Relaxed structures from a DFT study of Ru substituting for Al at the Σ3 (112)[1-10] symmetric tilt grain boundary in CsCl-type RhAl

They can include metastable forms and reference structures, such as a clean host or a free molecule. Learned potentials proposed many of the starting structures, and made any amorphous part.

A periodic cell (Al95Rh96Ru, net moment 3.1 μB), relaxed in r2SCAN with the first 24 atoms held:
192
Lattice="8.4246 5.159 0 -8.4246 5.159 0 0 0 29.5467" pbc="T T T"
Rh -2.107 2.631 0
Rh 2.106 2.631 0
Al -6.319 5.204 0
Al -2.106 5.204 0
Al 2.106 5.204 0
Al 6.318 5.204 0
Rh -2.106 7.79 0
Rh 2.106 7.79 0
Al 0 1.769 1.339
Al -4.212 6.928 1.339
Al 0 6.928 1.339
Al 4.212 6.928 1.339
Rh -4.213 4.329 1.374
Rh 0 4.329 1.374
Rh 4.213 4.329 1.374
Rh 0 9.488 1.374
Al 0 1.769 28.207
Rh -4.213 4.329 28.173
Rh 0 4.329 28.173
Rh 4.213 4.329 28.173
Al -4.212 6.928 28.207
Al 0 6.928 28.207
Al 4.212 6.928 28.207
Rh 0 9.488 28.173
Al -2.105 3.461 2.482
Al 2.107 3.46 2.48
Rh -6.317 6.054 2.508
Rh -2.105 6.054 2.509
Rh 2.107 6.054 2.508
Rh 6.32 6.054 2.507
Al -2.105 8.619 2.48
Al 2.107 8.62 2.48
Al 0.002 0.018 3.725
Al -4.21 5.177 3.726
Al 0.002 5.176 3.726
Al 4.214 5.177 3.725
Rh -4.21 2.592 3.773
Rh 0.001 2.592 3.773
Rh 4.214 2.591 3.774
Rh 0.002 7.75 3.774
Al -2.103 1.727 4.941
Al 2.109 1.726 4.942
Rh 6.321 4.312 4.949
Al -2.103 6.886 4.944
Al 2.109 6.886 4.941
Rh -6.316 4.311 4.952
Rh -2.103 4.313 4.955
Rh 2.109 4.311 4.951
Rh 0.003 0.861 6.17
Al -4.209 3.446 6.171
Al 0.004 3.446 6.171
Al 4.217 3.447 6.173
Rh -4.208 6.019 6.173
Rh 0.005 6.019 6.172
Rh 4.216 6.02 6.17
Al 0.003 8.607 6.172
Rh -2.102 2.58 7.379
Rh 2.113 2.578 7.379
Al -6.316 5.158 7.383
Al -2.101 5.16 7.388
Al 2.113 5.158 7.384
Al 6.323 5.159 7.384
Rh -2.101 7.744 7.377
Rh 2.109 7.737 7.379
Al 0.006 1.712 8.593
Rh -4.213 4.293 8.59
Rh 0.011 4.293 8.59
Rh 4.221 4.3 8.59
Al -4.206 6.871 8.597
Al 0.005 6.871 8.597
Al 4.218 6.87 8.594
Rh 0.003 9.458 8.59
Al -2.099 3.433 9.824
Al 2.11 3.435 9.823
Rh -6.318 6.005 9.81
Rh -2.099 6.002 9.803
Rh 2.118 6.005 9.81
Rh 6.325 6.014 9.806
Al -2.1 8.582 9.845
Al 2.115 8.594 9.823
Rh 0.009 2.566 10.994
Rh 4.19 2.572 10.989
Al -4.2 5.144 11.041
Al 0.003 5.143 11.042
Al 4.218 5.146 11.041
Rh 0.037 7.731 10.989
Rh 4.218 7.726 10.994
Al 0.008 10.305 11.041
Al -2.098 1.709 12.293
Al 2.1 1.699 12.286
Rh -2.098 4.232 12.277
Rh -6.325 4.259 12.263
Rh 2.128 4.259 12.263
Rh 6.326 4.326 12.264
Al 2.128 6.857 12.286
Ru -2.099 6.872 12.357
Rh 0.011 0.839 13.408
Al -4.217 3.383 13.436
Al 0.02 3.382 13.436
Al 4.228 3.38 13.433
Rh -4.267 5.953 13.404
Rh 0.072 5.953 13.405
Rh 4.219 5.998 13.408
Al -0.001 8.539 13.433
Rh -2.098 2.541 14.789
Rh 2.112 2.539 14.787
Al -6.32 5.117 14.782
Al -2.096 5.141 14.772
Al 2.127 5.117 14.781
Al 6.328 5.142 14.789
Rh -2.095 7.744 14.846
Rh 2.117 7.699 14.787
Al -4.205 3.406 16.118
Al 0.009 3.406 16.117
Al 4.219 3.412 16.124
Al 0.011 8.572 16.125
Rh 0.009 0.845 16.159
Rh -4.198 6.007 16.158
Rh 0.005 6.007 16.158
Rh 4.221 6.003 16.159
Al -2.098 1.713 17.264
Al 2.115 1.71 17.26
Rh -6.31 4.276 17.291
Rh -2.098 4.278 17.29
Rh 2.113 4.276 17.291
Rh 6.327 4.279 17.305
Al -2.098 6.868 17.276
Al 2.114 6.869 17.261
Al -8.417 5.154 18.509
Al -4.204 5.153 18.506
Al 0.006 5.153 18.506
Al 4.219 5.154 18.509
Rh -4.206 2.581 18.556
Rh 0.008 2.581 18.556
Rh -4.206 7.738 18.559
Rh 0.009 7.738 18.56
Al -2.1 3.443 19.723
Al 2.112 3.442 19.725
Rh -6.312 6.016 19.733
Rh -2.1 6.017 19.737
Rh 2.113 6.016 19.733
Rh 6.325 6.018 19.735
Al -2.1 8.601 19.729
Al 2.113 8.601 19.725
Al 0.006 1.721 20.953
Rh -4.207 4.307 20.955
Rh 0.005 4.307 20.955
Rh 4.217 4.307 20.956
Al -4.207 6.879 20.954
Al 0.006 6.879 20.954
Al 4.218 6.88 20.953
Rh 0.006 9.466 20.956
Rh -2.102 2.586 22.164
Rh 2.111 2.585 22.164
Al -6.314 5.165 22.165
Al -2.102 5.165 22.165
Al 2.11 5.165 22.165
Al 6.323 5.165 22.165
Rh -2.101 7.745 22.166
Rh 2.11 7.744 22.164
Rh 0.004 0.865 23.374
Al -4.209 3.451 23.375
Al 0.004 3.451 23.375
Al 4.216 3.451 23.376
Rh -4.209 6.024 23.375
Rh 0.004 6.024 23.375
Rh 4.216 6.024 23.374
Al 0.004 8.611 23.376
Al -2.104 1.729 24.605
Al 2.109 1.729 24.605
Rh -6.316 4.313 24.595
Rh -2.103 4.313 24.595
Rh 2.109 4.313 24.595
Rh 6.321 4.314 24.595
Al -2.104 6.888 24.605
Al 2.109 6.888 24.605
Al 0.002 0.019 25.822
Rh -4.211 2.593 25.773
Rh 0.002 2.593 25.773
Rh 4.214 2.593 25.773
Al -4.21 5.178 25.822
Al 0.002 5.178 25.822
Al 4.214 5.178 25.822
Rh 0.002 7.752 25.773
Rh -6.318 6.054 27.037
Rh -2.105 6.055 27.037
Rh 2.107 6.054 27.037
Rh 6.319 6.054 27.037
Al -2.106 3.461 27.068
Al 2.107 3.461 27.067
Al -2.105 8.62 27.067
Al 2.107 8.62 27.067

A periodic cell (Al95Rh96Ru, net moment 3.8 μB), relaxed in r2SCAN with the first 24 atoms held:
192
Lattice="8.4246 5.159 0 -8.4246 5.159 0 0 0 29.5467" pbc="T T T"
Rh -2.107 2.631 0
Rh 2.106 2.631 0
Al -6.319 5.204 0
Al -2.106 5.204 0
Al 2.106 5.204 0
Al 6.318 5.204 0
Rh -2.106 7.79 0
Rh 2.106 7.79 0
Al 0 1.769 1.339
Al -4.212 6.928 1.339
Al 0 6.928 1.339
Al 4.212 6.928 1.339
Rh -4.213 4.329 1.374
Rh 0 4.329 1.374
Rh 4.213 4.329 1.374
Rh 0 9.488 1.374
Al 0 1.769 28.207
Rh -4.213 4.329 28.173
Rh 0 4.329 28.173
Rh 4.213 4.329 28.173
Al -4.212 6.928 28.207
Al 0 6.928 28.207
Al 4.212 6.928 28.207
Rh 0 9.488 28.173
Al -2.105 3.461 2.479
Al 2.107 3.461 2.479
Rh -6.317 6.054 2.508
Rh -2.105 6.054 2.508
Rh 2.107 6.054 2.508
Rh 6.319 6.055 2.508
Al -2.105 8.62 2.479
Al 2.107 8.62 2.479
Al 0.002 0.019 3.724
Al -4.21 5.178 3.724
Al 0.002 5.178 3.724
Al 4.214 5.178 3.724
Rh -4.211 2.592 3.772
Rh 0.002 2.592 3.772
Rh 4.213 2.592 3.772
Rh 0.002 7.751 3.772
Al -2.104 1.728 4.939
Al 2.109 1.728 4.941
Rh -2.103 4.313 4.948
Rh 6.321 4.312 4.949
Al -2.104 6.886 4.939
Al 2.109 6.887 4.941
Rh -6.315 4.312 4.95
Rh 2.108 4.312 4.951
Rh 0.005 0.862 6.169
Al -4.209 3.449 6.17
Al 0.004 3.449 6.17
Al 4.215 3.448 6.168
Rh -4.208 6.021 6.17
Rh 0.004 6.021 6.17
Rh 4.215 6.021 6.169
Al 0.005 8.607 6.168
Rh -2.101 2.588 7.372
Rh 2.111 2.581 7.38
Al -6.312 5.162 7.381
Al -2.101 5.162 7.38
Al 2.11 5.162 7.381
Al 6.323 5.164 7.376
Rh -2.101 7.74 7.376
Rh 2.111 7.74 7.38
Al 0.006 1.717 8.59
Rh -4.208 4.302 8.591
Rh 0.007 4.302 8.591
Rh 4.214 4.3 8.586
Al -4.207 6.873 8.594
Al 0.006 6.873 8.594
Al 4.218 6.877 8.59
Rh 0.009 9.459 8.585
Al -2.099 3.434 9.821
Al 2.113 3.435 9.825
Rh -6.311 6.01 9.811
Rh -2.099 6.008 9.809
Rh 2.113 6.011 9.811
Rh 6.325 6.024 9.783
Al -2.1 8.59 9.798
Al 2.112 8.594 9.825
Rh 0.011 2.571 10.991
Al -8.41 5.149 11.026
Al -4.208 5.143 11.042
Al 0.011 5.142 11.042
Al 4.213 5.149 11.027
Rh -4.207 7.725 10.993
Rh 0.01 7.726 10.993
Rh 4.216 7.73 10.991
Rh -2.098 4.263 12.249
Rh 6.327 4.288 12.16
Al -2.098 1.7 12.284
Al 2.117 1.701 12.296
Rh -6.316 4.267 12.259
Rh 2.12 4.266 12.259
Al -2.098 6.86 12.279
Al 2.112 6.86 12.296
Rh -0.001 0.83 13.39
Al -4.214 3.391 13.429
Al 0.017 3.39 13.429
Al 4.252 3.399 13.436
Rh -4.205 5.982 13.396
Rh 0.011 5.982 13.396
Rh 4.232 5.989 13.39
Al -0.024 8.558 13.437
Rh -2.098 2.531 14.773
Rh 2.138 2.541 14.774
Ru 6.326 4.971 14.773
Al -6.309 5.122 14.773
Al -2.096 5.053 14.773
Al 2.117 5.122 14.773
Rh -2.098 7.548 14.773
Rh 2.09 7.7 14.774
Al -4.214 3.391 16.118
Al 0.017 3.39 16.118
Al 4.253 3.399 16.11
Al -0.024 8.558 16.11
Rh -0.002 0.83 16.157
Rh -4.205 5.982 16.151
Rh 0.011 5.982 16.15
Rh 4.232 5.99 16.157
Al -2.098 1.7 17.262
Al 2.116 1.701 17.251
Rh -6.317 4.266 17.288
Rh -2.098 4.263 17.298
Rh 2.12 4.266 17.288
Al -2.098 6.86 17.267
Al 2.112 6.86 17.251
Rh 6.326 4.289 17.386
Al -8.41 5.15 18.52
Al -4.208 5.143 18.505
Al 0.011 5.143 18.505
Al 4.213 5.149 18.52
Rh 0.011 2.571 18.556
Rh -4.207 7.726 18.554
Rh 0.01 7.726 18.554
Rh 4.216 7.73 18.556
Al -2.099 3.434 19.726
Al 2.113 3.435 19.721
Rh -6.312 6.01 19.736
Rh -2.1 6.009 19.737
Rh 2.112 6.011 19.735
Al -2.1 8.59 19.748
Al 2.112 8.594 19.722
Rh 6.325 6.024 19.764
Al 0.006 1.718 20.957
Rh -4.208 4.302 20.956
Rh 0.007 4.302 20.956
Rh 4.214 4.3 20.961
Al -4.207 6.873 20.953
Al 0.006 6.873 20.953
Al 4.218 6.877 20.957
Rh 0.009 9.459 20.961
Rh -2.101 2.588 22.174
Rh 2.111 2.581 22.166
Al -6.312 5.162 22.166
Al -2.101 5.162 22.166
Al 2.11 5.162 22.166
Al 6.323 5.164 22.171
Rh -2.102 7.741 22.171
Rh 2.111 7.74 22.166
Rh 0.004 0.862 23.378
Al -4.209 3.449 23.377
Al 0.004 3.449 23.377
Al 4.215 3.448 23.378
Rh -4.208 6.021 23.376
Rh 0.004 6.021 23.376
Rh 4.215 6.021 23.378
Al 0.005 8.607 23.378
Al -2.104 1.728 24.607
Al 2.109 1.728 24.606
Rh -6.315 4.312 24.596
Rh -2.103 4.313 24.599
Rh 2.108 4.312 24.596
Rh 6.321 4.312 24.598
Al -2.103 6.886 24.608
Al 2.109 6.887 24.605
Al 0.002 0.018 25.823
Rh -4.211 2.593 25.775
Rh 0.002 2.592 25.775
Rh 4.214 2.592 25.775
Al -4.21 5.178 25.823
Al 0.002 5.178 25.823
Al 4.214 5.178 25.823
Rh 0.002 7.751 25.775
Rh -6.317 6.054 27.038
Rh -2.105 6.054 27.039
Rh 2.107 6.054 27.038
Rh 6.319 6.055 27.039
Al -2.105 3.461 27.068
Al 2.107 3.461 27.068
Al -2.105 8.62 27.068
Al 2.107 8.62 27.068
